Relaxed surfaces of Nb2Te (P4/nmm)

Miller indices refer to the conventional cell with roughly a = 3.5 Å, c = 11.0 Å. A slab's termination, or an adsorbate's site, needn't be the most stable one. Unless it was free, the lattice is the bulk crystal's, which may come from another functional.

A (001) slab (4 Nb and 2 Te atoms), relaxed in RPBE:
6
Lattice="3.4833 0 0 0 3.4833 0 0 0 22.403" pbc="T T F"
Te 0.871 0.871 7.344
Nb 2.612 2.612 8.85
Nb 0.871 0.871 10.431
Nb 2.612 2.612 11.972
Nb 0.871 0.871 13.553
Te 2.612 2.612 15.059

A (001) slab with N added as an adsorbate (1 N, 16 Nb and 8 Te atoms), relaxed in RPBE with the first 12 atoms held:
25
Lattice="6.9665 0 0 0 6.9665 0 0 0 22.403" pbc="T T F"
Te 0.871 0.871 6.094
Te 4.354 0.871 6.094
Te 0.871 4.354 6.094
Te 4.354 4.354 6.094
Nb 2.612 2.612 7.6
Nb 6.096 2.612 7.6
Nb 2.612 6.096 7.6
Nb 6.096 6.096 7.6
Nb 0.871 0.871 9.181
Nb 4.354 0.871 9.181
Nb 0.871 4.354 9.181
Nb 4.354 4.354 9.181
Nb 2.608 2.608 10.735
Nb 6.104 2.606 10.735
Nb 2.606 6.104 10.735
Nb 6.105 6.105 10.734
Nb 4.358 4.358 12.16
Nb 4.358 0.873 12.337
Nb 0.873 4.358 12.337
Nb 0.875 0.875 12.463
Te 2.693 2.693 13.847
Te 6.018 2.69 13.849
Te 2.69 6.018 13.849
Te 6.02 6.02 13.851
N 0.855 0.855 14.328

A (001) slab with N added as an adsorbate (1 N, 16 Nb and 8 Te atoms), relaxed in RPBE with the first 12 atoms held:
25
Lattice="6.9665 0 0 0 6.9665 0 0 0 22.403" pbc="T T F"
Te 0.871 0.871 6.094
Te 4.354 0.871 6.094
Te 0.871 4.354 6.094
Te 4.354 4.354 6.094
Nb 2.612 2.612 7.6
Nb 6.096 2.612 7.6
Nb 2.612 6.096 7.6
Nb 6.096 6.096 7.6
Nb 0.871 0.871 9.181
Nb 4.354 0.871 9.181
Nb 0.871 4.354 9.181
Nb 4.354 4.354 9.181
Nb 2.633 2.612 10.756
Nb 6.076 2.612 10.756
N 0.871 6.096 10.783
Nb 2.884 6.096 10.763
Nb 5.824 6.096 10.763
Nb 0.871 0.836 12.24
Nb 0.871 4.389 12.24
Nb 4.354 0.904 12.457
Nb 4.354 4.321 12.457
Te 2.543 2.612 13.844
Te 6.166 2.612 13.844
Te 2.628 6.096 13.915
Te 6.08 6.096 13.915

A (213) slab (32 Nb and 16 Te atoms), relaxed in r2SCAN+D4:
48
Lattice="7.7888 0 0 -1.5578 11.7488 0 0 0 26.0984" pbc="T T F"
Te 2.352 2.205 7.311
Te 2.198 6.611 7.294
Nb 4.75 4.004 7.805
Nb -0.399 5.394 7.835
Nb 4.768 1.583 8.738
Te 6.701 7.903 8.839
Nb 7.266 2.965 8.949
Nb 4.397 6.266 8.986
Nb 1.962 4.416 9.193
Te 7.29 0.173 9.49
Nb 1.896 1.754 10.17
Nb 1.234 6.983 10.205
Te 3.536 8.62 10.324
Nb 6.651 5.222 10.37
Nb 4.292 3.517 10.466
Te 4.194 0.615 11.297
Nb 6.582 2.189 11.551
Nb 1.138 4.043 11.739
Nb 3.511 5.852 11.705
Nb 5.898 7.652 11.697
Te 0.434 9.225 11.77
Te 1.112 1.217 12.863
Nb 0.395 6.451 13.045
Nb 2.763 8.299 13.019
Nb 3.468 2.854 13.079
Nb 5.836 4.703 13.054
Te 5.119 9.936 13.235
Te 5.797 1.928 14.328
Nb 0.333 3.501 14.402
Nb 2.72 5.302 14.394
Nb 5.093 7.11 14.36
Nb -0.351 8.965 14.548
Te 2.037 10.538 14.801
Nb 1.939 7.636 15.632
Nb -0.42 5.932 15.729
Te 2.695 2.533 15.775
Nb 4.997 4.17 15.894
Nb 4.335 9.4 15.928
Te -1.059 10.981 16.608
Nb 4.269 6.737 16.905
Nb 1.834 4.888 17.112
Nb -1.035 8.188 17.15
Te 7.319 3.25 17.26
Nb 1.463 9.57 17.361
Nb 6.63 5.76 18.264
Nb 1.481 7.149 18.293
Te 4.033 4.542 18.804
Te 3.879 8.948 18.787

A (212) slab (28 Nb and 14 Te atoms), relaxed in r2SCAN+D4:
42
Lattice="7.7888 0 0 1.5578 11.2205 0 0 0 24.9256" pbc="T T F"
Te 5.454 0.892 7.06
Te 5.327 5.277 7.645
Nb 7.878 2.584 7.78
Nb 2.76 3.952 7.986
Nb 0.073 0.078 8.402
Nb 2.591 1.414 8.753
Te 4.155 9.801 8.97
Nb 5.101 2.821 9.2
Nb 7.525 4.691 9.252
Te 2.061 6.322 9.311
Nb 4.983 0.074 9.852
Nb 7.412 1.756 10.368
Nb 1.974 3.474 10.482
Nb 4.344 5.249 10.637
Te 8.847 9.994 10.827
Te 6.659 6.83 10.936
Nb 1.881 0.292 11.282
Nb 4.241 2.116 11.69
Nb 6.616 3.896 11.867
Nb 1.239 5.776 12.038
Te 3.586 7.314 12.47
Te 5.761 10.395 12.455
Nb 6.549 0.712 12.887
Nb 1.173 2.592 13.058
Nb 3.548 4.372 13.235
Nb 5.907 6.196 13.644
Te 2.687 10.879 13.99
Te 8.288 7.715 14.098
Nb 3.444 1.239 14.288
Nb 5.815 3.014 14.444
Nb 8.166 4.732 14.558
Nb 2.806 6.414 15.074
Te 5.728 0.166 15.615
Nb 0.264 1.797 15.674
Nb 2.688 3.667 15.725
Te 5.192 7.907 15.956
Nb 5.198 5.074 16.172
Nb 7.716 6.409 16.524
Nb 5.029 2.536 16.94
Nb 7.7 3.904 17.145
Te 2.461 1.211 17.28
Te 2.335 5.596 17.866
